Relaxed crystal structures

SmOs4B4 (P42/n), relaxed in r2SCAN:
{"group": "P4_2/n", "origin": 2, "cell": {"a": 7.56, "c": 3.993}, "sites": [["Sm", "2a", 0.25, 0.25, 0.25], ["Os", "8g", 0.1044, 0.6432, 0.1369], ["B", "8g", 0.0314, 0.9142, 0.139]]}

WOs3B8 (P63/mmc), relaxed in r2SCAN:
{"group": "P6_3/mmc", "cell": {"a": 5.825, "c": 7.413}, "sites": [["W", "2d", "1/3", "2/3", 0.75], ["Os", "6h", 0.1642, 0.3284, 0.25], ["B", "4f", "1/3", "2/3", 0.051], ["B", "12k", 0.1668, 0.3336, 0.5489]]}

VOs3B8 (P63/mmc), relaxed in r2SCAN:
{"group": "P6_3/mmc", "cell": {"a": 5.769, "c": 7.343}, "sites": [["V", "2d", "1/3", "2/3", 0.75], ["Os", "6h", 0.166, 0.332, 0.25], ["B", "4f", "1/3", "2/3", 0.0436], ["B", "12k", 0.1681, 0.3362, 0.5501]]}

TiOs3B8 (P63/mmc), relaxed in r2SCAN:
{"group": "P6_3/mmc", "cell": {"a": 5.788, "c": 7.448}, "sites": [["Ti", "2d", "1/3", "2/3", 0.75], ["Os", "6h", 0.1663, 0.3326, 0.25], ["B", "4f", "1/3", "2/3", 0.0448], ["B", "12k", 0.1664, 0.3328, 0.5455]]}

VOs3BeB7 (P63mc), relaxed in r2SCAN:
{"group": "P6_3mc", "cell": {"a": 5.805, "c": 7.41}, "sites": [["V", "2b", "1/3", "2/3", 0.75], ["Os", "6c", 0.1637, 0.8363, 0.2441], ["B", "2b", "1/3", "2/3", 0.0411], ["Be", "2b", "1/3", "2/3", 0.4447], ["B", "6c", 0.1631, 0.8369, 0.5462], ["B", "6c", 0.1685, 0.8315, 0.9459]]}

Os4BeB7 (P63mc), no spin, relaxed in r2SCAN:
{"group": "P6_3mc", "cell": {"a": 5.885, "c": 7.333}, "sites": [["Os", "2b", "1/3", "2/3", 0.75], ["Os", "6c", 0.163, 0.837, 0.2452], ["B", "2b", "1/3", "2/3", 0.0563], ["Be", "2b", "1/3", "2/3", 0.4407], ["B", "6c", 0.1637, 0.8363, 0.5518], ["B", "6c", 0.1669, 0.8331, 0.9434]]}

TiVOs6B16 (P-6m2), relaxed in r2SCAN:
{"group": "P-6m2", "cell": {"a": 5.776, "c": 7.399}, "sites": [["Ti", "1d", "1/3", "2/3", 0.5], ["V", "1e", "2/3", "1/3", 0], ["Os", "3j", 0.1654, 0.8346, 0], ["Os", "3k", 0.8332, 0.1668, 0.5], ["B", "2h", "1/3", "2/3", 0.2055], ["B", "2i", "2/3", "1/3", 0.2941], ["B", "6n", 0.1666, 0.8334, 0.2955], ["B", "6n", 0.832, 0.168, 0.2]]}

VOs3B4 (P-6m2), relaxed in r2SCAN:
{"group": "P-6m2", "cell": {"a": 5.721, "c": 2.882}, "sites": [["V", "1a", 0, 0, 0], ["Os", "3j", 0.5005, 0.4995, 0], ["B", "3k", 0.1666, 0.8334, 0.5], ["B", "1f", "2/3", "1/3", 0.5]]}

CrOs3B8 (P63/mmc), relaxed in r2SCAN:
{"group": "P6_3/mmc", "cell": {"a": 5.764, "c": 7.261}, "sites": [["Cr", "2d", "1/3", "2/3", 0.75], ["Os", "6h", 0.1673, 0.3346, 0.25], ["B", "4f", "1/3", "2/3", 0.0429], ["B", "12k", 0.1691, 0.3382, 0.554]]}

MnOs3B8 (P63/mmc), relaxed in PBEsol:
{"group": "P6_3/mmc", "cell": {"a": 5.748, "c": 7.197}, "sites": [["Mn", "2d", "1/3", "2/3", 0.75], ["Os", "6h", 0.1685, 0.337, 0.25], ["B", "4f", "1/3", "2/3", 0.0425], ["B", "12k", 0.1693, 0.3386, 0.5564]]}

TiCrOs6B16 (P-6m2), relaxed in r2SCAN:
{"group": "P-6m2", "cell": {"a": 5.774, "c": 7.36}, "sites": [["Ti", "1d", "1/3", "2/3", 0.5], ["Cr", "1e", "2/3", "1/3", 0], ["Os", "3j", 0.1656, 0.8344, 0], ["Os", "3k", 0.8323, 0.1677, 0.5], ["B", "2h", "1/3", "2/3", 0.206], ["B", "2i", "2/3", "1/3", 0.2938], ["B", "6n", 0.1672, 0.8328, 0.2964], ["B", "6n", 0.8316, 0.1684, 0.1973]]}

TiOs7B16 (P-6m2), no spin, relaxed in r2SCAN:
{"group": "P-6m2", "cell": {"a": 5.809, "c": 7.383}, "sites": [["Ti", "1d", "1/3", "2/3", 0.5], ["Os", "1e", "2/3", "1/3", 0], ["Os", "3j", 0.165, 0.835, 0], ["Os", "3k", 0.8329, 0.1671, 0.5], ["B", "2h", "1/3", "2/3", 0.2073], ["B", "2i", "2/3", "1/3", 0.3022], ["B", "6n", 0.1683, 0.8317, 0.2979], ["B", "6n", 0.8349, 0.1651, 0.2002]]}

TiVOs6B16 (R3m), relaxed in r2SCAN:
{"group": "R3m", "cell": {"a": 2.933, "c": 86.417}, "sites": [["V", "3a", 0, 0, -0.0002], ["Ti", "3a", 0, 0, 0.9637], ["Os", "3a", 0, 0, 0.7091], ["Os", "3a", 0, 0, 0.0845], ["Os", "3a", 0, 0, 0.7931], ["Os", "3a", 0, 0, 0.1686], ["Os", "3a", 0, 0, 0.8773], ["Os", "3a", 0, 0, 0.2526], ["B", "3a", 0, 0, 0.6834], ["B", "3a", 0, 0, 0.0241], ["B", "3a", 0, 0, 0.0587], ["B", "3a", 0, 0, 0.7344], ["B", "3a", 0, 0, 0.7675], ["B", "3a", 0, 0, 0.11], ["B", "3a", 0, 0, 0.143], ["B", "3a", 0, 0, 0.8187], ["B", "3a", 0, 0, 0.8518], ["B", "3a", 0, 0, 0.1942], ["B", "3a", 0, 0, 0.2273], ["B", "3a", 0, 0, 0.903], ["B", "3a", 0, 0, 0.938], ["B", "3a", 0, 0, 0.278], ["B", "3a", 0, 0, 0.3161], ["B", "3a", 0, 0, 0.6487]]}

TiVOs6B16 (Amm2), relaxed in r2SCAN:
{"group": "Amm2", "cell": {"a": 7.395, "b": 5.79, "c": 10.003}, "sites": [["V", "2a", 0, 0, -0.0004], ["Os", "2a", 0, 0, 0.5005], ["Os", "4d", 0, 0.2525, 0.249], ["Ti", "2b", 0.5, 0, 0.1682], ["Os", "2b", 0.5, 0, 0.6651], ["Os", "4e", 0.5, 0.2471, 0.4175], ["B", "4c", 0.2865, 0, -0.0017], ["B", "4c", 0.3006, 0, 0.4982], ["B", "8f", 0.2963, 0.2472, 0.2497], ["B", "4c", 0.2075, 0, 0.1672], ["B", "4c", 0.1996, 0, 0.6679], ["B", "8f", 0.1987, 0.2552, 0.4171]]}
